Relaxed crystal structures

Pb3Sc4O12 (R3), relaxed in r2SCAN:
{"group": "R3", "cell": {"a": 9.602, "c": 8.839}, "sites": [["Sc", "3a", 0, 0, 0], ["Sc", "9b", 0.1184, 0.4034, -0.0074], ["Pb", "9b", 0.8808, 0.5883, 0.9634], ["O", "9b", 0.2034, 0.0217, 0.0987], ["O", "9b", 0.7948, 0.9657, 0.8693], ["O", "9b", 0.1437, 0.4507, 0.2517], ["O", "9b", 0.8495, 0.5463, 0.7035]]}

TlScO3 (Ibca), relaxed in r2SCAN:
{"group": "Ibca", "cell": {"a": 10.197, "b": 10.227, "c": 10.291}, "sites": [["Sc", "8b", 0.25, 0.25, 0.25], ["Sc", "8c", 0.4635, 0, 0.25], ["Tl", "8d", 0.25, 0.4677, 0], ["Tl", "8e", 0, 0.25, 0.4663], ["O", "16f", 0.3905, 0.1524, 0.3749], ["O", "16f", 0.3862, 0.3882, 0.1672], ["O", "16f", 0.1612, 0.3823, 0.3778]]}

NiScO3 (P21/c), relaxed in r2SCAN:
{"group": "P2_1/n", "cell": {"a": 4.943, "b": 5.321, "c": 7.242, "beta": 90.32}, "sites": [["Sc", "4e", 0.9712, 0.0807, 0.2514], ["Ni", "2b", 0.5, 0, 0], ["Ni", "2c", 0.5, 0, 0.5], ["O", "4e", 0.1331, 0.448, 0.2431], ["O", "4e", 0.692, 0.3144, 0.0641], ["O", "4e", 0.1798, 0.1983, 0.9311]]}

CuSc15O24 (R-3), relaxed in r2SCAN:
{"group": "R-3", "cell": {"a": 13.842, "c": 8.503}, "sites": [["Cu", "3a", 0, 0, 0], ["Sc", "9e", 0.5, 0, 0], ["Sc", "18f", 0.8933, 0.0708, 0.356], ["Sc", "18f", 0.7768, 0.7635, 0.9765], ["O", "18f", 0.9296, 0.0785, 0.1165], ["O", "18f", 1.0009, 0.2727, 0.7391], ["O", "18f", 0.3419, 0.1473, 0.4202], ["O", "18f", 0.7306, 0.4973, 0.7243]]}

Tl3Sc5O12 (R-3), relaxed in r2SCAN:
{"group": "R-3", "cell": {"a": 14.305, "c": 8.811}, "sites": [["Sc", "3a", 0, 0, 0], ["Sc", "9e", 0.5, 0, 0], ["Tl", "18f", 0.8937, 0.0775, 0.3523], ["Sc", "18f", 0.7757, 0.763, 0.9766], ["O", "18f", 0.927, 0.0803, 0.1079], ["O", "18f", 1.0005, 0.2786, 0.7433], ["O", "18f", 0.3564, 0.1544, 0.4307], ["O", "18f", 0.734, 0.5049, 0.7224]]}

CuScO3 (Pnma), relaxed in r2SCAN:
{"group": "Pnma", "cell": {"a": 5.343, "b": 7.332, "c": 4.985}, "sites": [["Cu", "4a", 0, 0, 0], ["Sc", "4c", 0.0793, 0.25, 0.4711], ["O", "4c", 0.4454, 0.25, 0.6361], ["O", "8d", 0.1924, 0.5687, 0.6874]]}

Tl7Sc9O24 (P-1), relaxed in r2SCAN:
{"group": "P-1", "cell": {"a": 8.802, "b": 8.847, "c": 8.756, "alpha": 109.37, "beta": 109.24, "gamma": 109.36}, "sites": [["Sc", "1a", 0, 0, 0], ["Tl", "1e", 0.5, 0.5, 0], ["Sc", "1f", 0.5, 0, 0.5], ["Sc", "1g", 0, 0.5, 0.5], ["Tl", "2i", 0.2433, 0.5366, 0.2742], ["Tl", "2i", 0.2749, 0.2473, 0.5308], ["Tl", "2i", 0.5362, 0.2679, 0.2444], ["Sc", "2i", 0.7575, 0.9723, 0.2194], ["Sc", "2i", 0.2108, 0.754, 0.9636], ["Sc", "2i", 0.9604, 0.212, 0.7487], ["O", "2i", 0.0375, 0.2619, 0.0267], ["O", "2i", 0.0305, 0.0364, 0.2619], ["O", "2i", 0.2567, 0.0243, 0.0334], ["O", "2i", 0.7417, 0.0236, 0.4669], ["O", "2i", 0.4703, 0.7679, 0.0247], ["O", "2i", 0.0253, 0.4655, 0.7476], ["O", "2i", 0.7941, 0.2318, 0.2808], ["O", "2i", 0.2761, 0.7845, 0.2275], ["O", "2i", 0.2167, 0.2593, 0.7674], ["O", "2i", 0.4592, 0.4906, 0.229], ["O", "2i", 0.2181, 0.4605, 0.4929], ["O", "2i", 0.4938, 0.2161, 0.4561]]}

Tl7Sc9O24 (R-3), relaxed in r2SCAN:
{"group": "R-3", "cell": {"a": 14.413, "c": 8.803}, "sites": [["Tl", "3a", 0, 0, 0], ["Sc", "9e", 0.5, 0, 0], ["Tl", "18f", 0.8941, 0.0781, 0.3544], ["Sc", "18f", 0.7713, 0.7592, 0.9756], ["O", "18f", 0.9226, 0.0868, 0.1099], ["O", "18f", 0.9981, 0.2787, 0.7422], ["O", "18f", 0.3548, 0.1541, 0.431], ["O", "18f", 0.7352, 0.5043, 0.7211]]}

Tl3Sc5O12 (R3), relaxed in r2SCAN:
{"group": "R3", "cell": {"a": 14.228, "c": 8.888}, "sites": [["Sc", "3a", 0, 0, 0], ["Tl", "9b", 0.5062, 0.0043, 0.0143], ["Tl", "9b", 0.897, 0.0772, 0.3597], ["Sc", "9b", 0.1064, 0.9256, 0.6671], ["Sc", "9b", 0.7736, 0.7613, 0.9893], ["Sc", "9b", 0.224, 0.2346, 0.0292], ["O", "9b", 0.9315, 0.0813, 0.1143], ["O", "9b", 0.0706, 0.9163, 0.8924], ["O", "9b", 0.0091, 0.2778, 0.7626], ["O", "9b", 0.9907, 0.7173, 0.2542], ["O", "9b", 0.3509, 0.1525, 0.4304], ["O", "9b", 0.66, 0.8524, 0.6052], ["O", "9b", 0.7354, 0.5007, 0.7489], ["O", "9b", 0.2698, 0.512, 0.2981]]}

Tl3Sc5O12 (P1), relaxed in r2SCAN:
{"group": "P1", "cell": {"a": 8.744, "b": 8.744, "c": 8.77, "alpha": 109.32, "beta": 109.31, "gamma": 109.25}, "sites": [["Sc", "1a", 0, 0, 0], ["Tl", "1a", 0.5085, 0.5015, -0.0032], ["Tl", "1a", 0.0063, 0.5048, 0.5044], ["Tl", "1a", 0.5059, 0.0066, 0.507], ["Tl", "1a", 0.2478, 0.535, 0.2807], ["Sc", "1a", 0.2779, 0.2482, 0.5335], ["Tl", "1a", 0.5322, 0.2715, 0.25], ["Sc", "1a", 0.7612, 0.4769, 0.7352], ["Tl", "1a", 0.7312, 0.7592, 0.4734], ["Sc", "1a", 0.4741, 0.7268, 0.7638], ["Sc", "1a", 0.759, 0.9716, 0.2144], ["Sc", "1a", 0.2206, 0.7574, 0.9677], ["Sc", "1a", 0.9758, 0.2271, 0.7576], ["Sc", "1a", 0.2481, 0.033, 0.7796], ["Sc", "1a", 0.7862, 0.2464, 0.0292], ["Sc", "1a", 0.0388, 0.7938, 0.247], ["O", "1a", 0.0401, 0.2618, 0.0264], ["O", "1a", 0.0419, 0.0537, 0.2701], ["O", "1a", 0.2608, 0.0278, 0.0379], ["O", "1a", 0.9552, 0.7347, 0.9669], ["O", "1a", 0.9792, 0.9669, 0.7413], ["O", "1a", 0.7335, 0.9664, 0.9543], ["O", "1a", 0.7668, 0.0366, 0.4753], ["O", "1a", 0.4766, 0.7644, 0.0203], ["O", "1a", 0.0255, 0.4795, 0.767], ["O", "1a", 0.2389, 0.984, 0.5279], ["O", "1a", 0.529, 0.2377, 0.9692], ["O", "1a", 0.9746, 0.5325, 0.2404], ["O", "1a", 0.7707, 0.2223, 0.2629], ["O", "1a", 0.2704, 0.7743, 0.2208], ["O", "1a", 0.2219, 0.2675, 0.7524], ["O", "1a", 0.255, 0.7881, 0.7407], ["O", "1a", 0.7456, 0.2579, 0.7883], ["O", "1a", 0.7875, 0.743, 0.2349], ["O", "1a", 0.4659, 0.4954, 0.2294], ["O", "1a", 0.2389, 0.4606, 0.5061], ["O", "1a", 0.4896, 0.2406, 0.475], ["O", "1a", 0.5497, 0.5208, 0.7679], ["O", "1a", 0.7767, 0.5419, 0.5284], ["O", "1a", 0.5125, 0.7786, 0.5571]]}

Tl3Sc5O12 (Pm), relaxed in r2SCAN:
{"group": "Pm", "cell": {"a": 5.59, "b": 7.994, "c": 5.417, "beta": 89.58}, "sites": [["Sc", "2c", 0, 0.2425, 0], ["Sc", "2c", 0.5089, 0.2433, 0.5066], ["Sc", "1a", 0.0632, 0, 0.4747], ["Tl", "1a", 0.554, 0, 0.0187], ["Tl", "1b", 0.958, 0.5, 0.5134], ["Tl", "1b", 0.4481, 0.5, 0.9932], ["O", "1a", 0.4227, 0, 0.6312], ["O", "1a", 0.9366, 0, 0.8484], ["O", "1b", 0.577, 0.5, 0.3938], ["O", "1b", 0.0721, 0.5, 0.1121], ["O", "2c", 0.1824, 0.3079, 0.6784], ["O", "2c", 0.6775, 0.309, 0.8355], ["O", "2c", 0.8202, 0.1713, 0.3237], ["O", "2c", 0.2954, 0.1712, 0.2085]]}
